Relaxed structures from a DFT study of Ti at the Σ17 (410)[001] symmetric tilt grain boundary in fcc Cu

They can include metastable forms and reference structures, such as a clean host or a free molecule. Learned potentials proposed many of the starting structures, and made any amorphous part.

A slab (Cu161Ti, net moment 1.6 μB), relaxed in r2SCAN with the first 27 atoms held:
162
Lattice="5.3635 -7.3714 0 5.3635 7.3714 0 0 0 35.94" pbc="T T F"
Cu 3.577 -2.036 16.774
Cu 7.152 -2.036 16.774
Cu 5.364 5.335 16.774
Cu 1.789 -0.191 17.088
Cu 5.364 -0.191 17.088
Cu 8.94 -0.191 17.088
Cu 5.364 -5.777 17.466
Cu 3.577 1.594 17.466
Cu 7.152 1.594 17.466
Cu 3.577 -4.198 18.611
Cu 7.152 -4.198 18.611
Cu 1.789 -2.352 18.621
Cu 5.364 -2.352 18.621
Cu 8.94 -2.352 18.621
Cu 3.577 -0.542 18.62
Cu 7.152 -0.542 18.62
Cu 5.364 3.173 18.611
Cu 5.364 6.829 18.62
Cu 5.364 -5.769 19.77
Cu 3.577 1.602 19.77
Cu 7.152 1.602 19.77
Cu 1.789 -0.186 20.148
Cu 5.364 -0.186 20.148
Cu 8.94 -0.186 20.148
Cu 3.577 -2.028 20.471
Cu 7.152 -2.028 20.471
Cu 5.364 5.343 20.471
Cu 5.373 -6.549 6.448
Cu 3.608 0.662 6.464
Cu 7.145 0.664 6.464
Cu 1.883 2.372 6.846
Cu 5.375 2.388 6.849
Cu 8.868 2.373 6.854
Ti 5.377 -3.157 6.999
Cu 3.589 4.133 7.237
Cu 7.159 4.132 7.239
Cu 3.504 -1.484 7.649
Cu 5.375 5.876 7.61
Cu 7.241 -1.484 7.652
Cu 5.375 0.141 8.021
Cu 1.767 0.215 8.044
Cu 8.981 0.214 8.045
Cu 5.376 -5.349 8.522
Cu 3.612 1.961 8.532
Cu 7.137 1.961 8.534
Cu 3.579 -3.638 8.931
Cu 7.17 -3.638 8.929
Cu 5.373 3.725 8.934
Cu 1.772 -1.918 9.38
Cu 5.373 -1.935 9.355
Cu 8.977 -1.918 9.38
Cu 3.582 -0.196 9.819
Cu 7.165 -0.197 9.819
Cu 5.375 7.186 9.816
Cu 1.803 1.54 10.24
Cu 8.946 1.54 10.239
Cu 5.373 1.523 10.25
Cu 5.375 -4.097 10.667
Cu 3.594 3.265 10.681
Cu 7.152 3.266 10.681
Cu 3.579 -2.37 11.104
Cu 7.168 -2.371 11.104
Cu 5.372 4.994 11.121
Cu 1.792 -0.631 11.548
Cu 5.372 -0.639 11.55
Cu 8.953 -0.631 11.548
Cu 5.371 -6.261 11.99
Cu 3.582 1.102 11.995
Cu 7.16 1.102 11.994
Cu 3.583 -4.538 12.416
Cu 7.158 -4.538 12.417
Cu 5.371 2.826 12.43
Cu 5.37 -2.813 12.835
Cu 3.581 4.56 12.841
Cu 7.158 4.56 12.842
Cu 3.58 -1.081 13.272
Cu 7.158 -1.08 13.271
Cu 5.369 6.294 13.277
Cu 1.792 0.666 13.72
Cu 5.368 0.664 13.721
Cu 8.944 0.666 13.719
Cu 5.367 -4.957 14.172
Cu 3.577 2.414 14.174
Cu 7.159 2.414 14.174
Cu 3.58 -3.24 14.589
Cu 7.154 -3.24 14.589
Cu 5.366 4.133 14.589
Cu 1.792 -1.538 15.008
Cu 5.367 -1.539 15.005
Cu 8.941 -1.537 15.008
Cu 5.366 -7.164 15.418
Cu 3.579 0.207 15.416
Cu 7.153 0.207 15.416
Cu 1.789 2.02 15.881
Cu 5.366 2.021 15.881
Cu 8.942 2.019 15.882
Cu 5.365 -3.648 16.422
Cu 3.577 3.723 16.421
Cu 7.153 3.723 16.421
Cu 5.365 -3.642 20.821
Cu 3.577 3.729 20.822
Cu 7.152 3.73 20.822
Cu 1.789 2.025 21.355
Cu 5.365 2.025 21.357
Cu 8.94 2.025 21.355
Cu 5.365 -7.158 21.819
Cu 3.577 0.213 21.819
Cu 7.152 0.213 21.819
Cu 1.789 -1.532 22.236
Cu 5.365 -1.532 22.236
Cu 8.94 -1.532 22.236
Cu 3.577 -3.233 22.648
Cu 7.152 -3.233 22.648
Cu 5.364 4.138 22.648
Cu 5.365 -4.95 23.064
Cu 3.577 2.421 23.063
Cu 7.153 2.421 23.063
Cu 1.791 0.673 23.514
Cu 5.367 0.673 23.514
Cu 8.942 0.673 23.514
Cu 3.579 -1.072 23.967
Cu 7.155 -1.072 23.967
Cu 5.367 6.3 23.967
Cu 5.369 -2.804 24.404
Cu 3.581 4.567 24.403
Cu 7.156 4.567 24.403
Cu 3.582 -4.525 24.816
Cu 7.157 -4.525 24.816
Cu 5.37 2.846 24.815
Cu 5.37 -6.253 25.243
Cu 3.582 1.119 25.242
Cu 7.158 1.119 25.242
Cu 1.794 -0.624 25.691
Cu 5.37 -0.624 25.691
Cu 8.946 -0.624 25.691
Cu 3.582 -2.36 26.14
Cu 7.159 -2.36 26.14
Cu 5.37 5.011 26.14
Cu 5.371 -4.079 26.573
Cu 3.583 3.293 26.572
Cu 7.158 3.292 26.572
Cu 1.794 1.574 26.98
Cu 5.37 1.575 26.98
Cu 8.945 1.574 26.98
Cu 3.582 -0.177 27.396
Cu 7.158 -0.177 27.396
Cu 5.37 7.194 27.397
Cu 1.793 -1.97 27.903
Cu 5.37 -1.97 27.902
Cu 8.946 -1.97 27.903
Cu 3.582 -3.679 28.322
Cu 7.158 -3.678 28.322
Cu 5.37 3.693 28.323
Cu 5.37 -5.403 28.679
Cu 3.582 1.969 28.678
Cu 7.157 1.969 28.678
Cu 1.795 0.255 29.067
Cu 5.37 0.255 29.067
Cu 8.946 0.255 29.067
Cu 3.582 -1.431 29.455
Cu 7.158 -1.431 29.455
Cu 5.37 5.94 29.456
